Relaxed structures: Pca21 Bi2MoO6(100) on C2/c Y2MoO6(010)

1 cell of Bi2MoO6(100) on 1 of Y2MoO6(010), with [001] along [001]; the film is strained by −2.3% and −4.5% in the plane and +2.9% along its normal. The learned potential PET-MAD placed the film on the substrate, for up to three pairs of terminations. DFT then relaxed up to 6 Å on each side of the interface, with the rest of the substrate held and the rest of the film rigid, and the same atoms of each slab alone.

The interface (Bi28Mo30O180Y32), relaxed in r2SCAN+rVV10:
270
Lattice="5.3349 0 0 0.2295 15.4876 0 0 0 56" pbc="T T F"
O 4.602 1.832 7.221
O 2.706 6.643 7.338
O 0.609 14.278 7.345
O 5.028 9.293 7.396
O 4.788 4.743 7.478
O 3.155 11.379 7.587
Y 0.664 2.935 8.188
Y 4.351 0.043 8.282
Mo 3.601 5.619 8.458
Y 1.6 12.899 8.462
Y 1.2 7.891 8.635
Mo 4.153 10.276 8.556
O 2.533 4.261 9.024
O 5.278 11.563 9.267
O 4.951 6.499 9.396
O 2.761 9.375 9.352
O 2.963 14.338 9.483
O 0.271 1.272 9.677
O 2.461 6.679 9.989
O 5.337 9.119 9.994
O 2.972 1.607 10.106
O 5.309 3.725 10.201
O 5.512 13.968 10.157
O 2.746 11.96 10.349
Mo 4.069 13.094 10.911
Y 1.433 0.011 11.039
Mo 4.267 2.417 10.994
Y 1.59 5.123 11.276
Y 4.075 7.745 11.321
Y 1.263 10.387 11.293
O 3.381 3.644 11.964
O 4.848 11.877 11.968
O 3.409 14.244 12.108
O 4.901 1.254 12.196
O 0.148 6.322 12.316
O 2.721 9.179 12.325
O 2.831 6.325 12.738
O 5.401 9.163 12.738
O 2.194 1.238 12.879
O 0.703 14.25 12.879
O 0.738 3.647 13.096
O 2.159 11.84 13.096
Y 1.448 7.744 13.719
Y 4.282 5.131 13.812
Y 3.95 10.356 13.812
Y 4.001 0 14.021
Mo 1.553 2.388 14.091
Mo 1.344 13.099 14.091
O 2.78 3.549 14.785
O 5.452 11.939 14.785
O 0.153 1.635 14.958
O 2.744 13.852 14.958
O 5.384 6.614 15.13
O 2.848 8.874 15.13
O 2.733 1.13 15.435
O 5.499 14.358 15.435
O 2.629 6.108 15.607
O 0.268 9.379 15.607
O 5.337 4.195 15.78
O 2.895 11.293 15.78
Mo 1.23 5.355 16.474
Y 4.116 7.744 16.544
Mo 1.668 10.132 16.474
Y 1.334 0 16.845
Y 3.835 2.612 16.753
Y 4.397 12.875 16.753
O 2.045 4.096 17.469
O 0.852 11.391 17.469
O 0.588 6.506 17.686
O 2.309 8.982 17.686
O 5.286 1.419 17.827
O 2.946 14.069 17.827
O 2.619 1.419 18.228
O 0.278 14.069 18.228
O 3.255 6.506 18.369
O 4.976 8.982 18.369
O 4.712 4.096 18.586
O 3.52 11.391 18.586
Y 4.001 0 19.21
Y 1.167 2.612 19.302
Y 1.73 12.875 19.302
Y 1.448 7.744 19.511
Mo 3.897 5.355 19.581
Mo 4.335 10.132 19.581
O 2.67 4.195 20.275
O 0.227 11.293 20.275
O 5.296 6.108 20.448
O 2.936 9.379 20.448
O 0.066 1.13 20.62
O 2.832 14.358 20.62
O 2.717 6.614 20.925
O 0.18 8.874 20.925
O 2.821 1.635 21.097
O 5.411 13.852 21.097
O 0.113 3.549 21.27
O 2.785 11.939 21.27
Y 1.334 0 22.034
Mo 4.22 2.388 21.964
Mo 4.012 13.099 21.964
Y 1.615 5.131 22.243
Y 1.282 10.356 22.243
Y 4.116 7.744 22.335
O 3.405 3.647 22.959
O 4.827 11.84 22.959
O 4.862 1.238 23.176
O 3.37 14.25 23.176
O 0.163 6.318 23.326
O 2.727 9.169 23.327
O 2.829 6.338 23.694
O 5.394 9.156 23.691
O 2.189 1.218 23.914
O 0.713 14.27 23.923
O 0.737 3.621 24.091
O 2.163 11.864 24.094
Y 1.438 7.738 24.734
Y 4.271 5.169 24.811
Y 3.946 10.305 24.799
Y 4.013 0.022 25.034
Mo 1.562 2.402 25.093
Mo 1.344 13.087 25.088
O 2.872 3.477 25.707
O 5.319 12.031 25.65
O 0.201 1.606 26.016
O 2.728 13.914 25.961
O 5.364 6.604 26.138
O 2.831 8.913 26.145
O 0.283 9.283 26.439
O 2.779 1.107 26.502
O 2.576 6.124 26.465
O 5.485 14.396 26.553
O 5.392 4.163 26.717
O 2.681 11.392 26.755
Mo 1.265 5.34 27.436
Mo 1.545 10.142 27.441
Y 4.142 7.81 27.556
Y 4.242 12.904 27.592
Y 3.963 2.624 27.724
Y 1.413 0.012 27.872
O 0.384 11.246 28.168
O 2.121 4.007 28.266
O 0.481 6.301 28.722
O 2.431 9.255 28.73
O 2.738 13.823 28.854
O 0.067 1.403 28.985
O 3.134 6.377 29.021
O 2.758 1.421 29.197
O 5.092 8.912 29.317
O 5.454 13.573 29.395
O 4.559 3.991 29.696
O 2.03 11.562 30.337
Bi 1.313 2.597 30.417
Mo 3.92 5.532 30.372
Bi 1.292 7.951 30.522
Mo 1.528 13.299 30.475
Bi 3.899 0.228 30.59
Bi 4.259 10.48 30.637
O 1.864 15.106 30.847
O 4.666 7.003 31.106
O 2.526 5.142 31.361
O 3.401 13.261 31.664
O 0.079 1.565 31.933
O 2.842 1.595 31.934
O 0.324 9.303 31.95
O 2.975 9.28 31.851
O 0.702 13.13 32.091
O 5.207 4.93 32.213
O 1.714 6.983 33.121
O 4.577 11.308 33.122
O 1.825 3.501 33.232
Mo 4.159 13.11 33.246
Bi 1.32 0.327 33.294
Bi 4.017 2.773 33.341
Mo 1.261 5.198 33.287
Bi 1.488 10.585 33.281
Bi 4.135 8.062 33.355
O 4.618 14.866 33.527
O 2.77 12.916 34.345
O 3.195 5.239 34.489
O 2.8 1.583 34.724
O 0.294 9.349 34.673
O 2.916 9.333 34.705
O 0.12 1.575 34.762
O 0.539 5.123 34.907
O 5.403 12.884 35.067
O 1.889 14.892 35.719
O 4.538 7.149 35.81
Bi 3.961 0.316 35.995
Bi 1.458 8.065 36.01
Mo 3.997 5.413 36.056
Bi 1.307 2.767 36.218
Bi 4.145 10.516 36.199
Mo 1.44 13.174 36.155
O 1.94 11.424 36.408
O 4.409 3.688 36.507
O 2.621 5.697 37.14
O 3.312 13.46 37.312
O 0.096 1.466 37.547
O 2.768 1.47 37.483
O 0.281 9.223 37.494
O 2.936 9.22 37.534
O 0.644 13.454 37.721
O 5.288 5.696 37.89
O 1.742 3.688 38.525
O 4.607 11.428 38.626
Bi 3.975 2.767 38.816
Bi 1.478 10.518 38.837
Mo 4.107 13.177 38.878
Bi 1.294 0.314 39.033
Mo 1.329 5.415 38.972
Bi 4.126 8.069 39.012
O 1.868 7.151 39.218
O 4.558 14.896 39.312
O 2.735 12.891 39.965
O 3.206 5.124 40.122
O 2.76 1.611 40.298
O 0.269 9.355 40.299
O 0.096 1.613 40.366
O 2.94 9.359 40.363
O 0.539 5.123 40.541
O 5.403 12.884 40.701
O 4.538 7.149 41.445
O 1.889 14.892 41.353
Bi 3.961 0.316 41.63
Bi 1.458 8.065 41.644
Mo 3.997 5.413 41.69
Bi 4.145 10.516 41.833
Mo 1.44 13.174 41.789
Bi 1.307 2.767 41.852
O 1.94 11.424 42.042
O 4.409 3.688 42.141
O 2.621 5.697 42.774
O 3.312 13.46 42.946
O 2.768 1.47 43.117
O 0.281 9.223 43.128
O 0.093 1.452 43.221
O 2.945 9.222 43.179
O 0.636 13.499 43.347
O 5.322 5.744 43.437
O 4.567 11.373 44.117
O 1.695 3.685 44.218
Bi 3.941 2.787 44.405
Bi 1.402 10.553 44.521
Mo 4.099 13.112 44.513
Mo 1.318 5.456 44.569
Bi 4.155 8.15 44.613
Bi 1.155 0.282 44.749
O 1.971 7.146 44.829
O 4.588 14.776 45.166
O 2.7 12.818 45.5
O 2.714 1.606 45.857
O 3.152 4.938 45.956
O 0.27 9.304 45.958
O 2.937 9.401 46.044
O 0.426 5.357 46.078
O 0.037 1.656 46.196
O 5.495 12.441 46.216
Bi 1.401 7.886 47.141
O 1.895 14.783 47.09
Bi 1.426 3.031 47.239
Bi 3.657 0.457 47.429
Mo 3.884 5.451 47.547
Mo 1.264 13.116 47.453
O 4.428 7.205 47.571
Bi 3.696 10.165 47.902
O 2.54 11.985 48.025
O 4.841 4.158 48.27
O 2.455 1.755 48.537
O 2.454 5.492 48.515
O 2.003 9.254 48.63
O 0.229 13.36 48.785
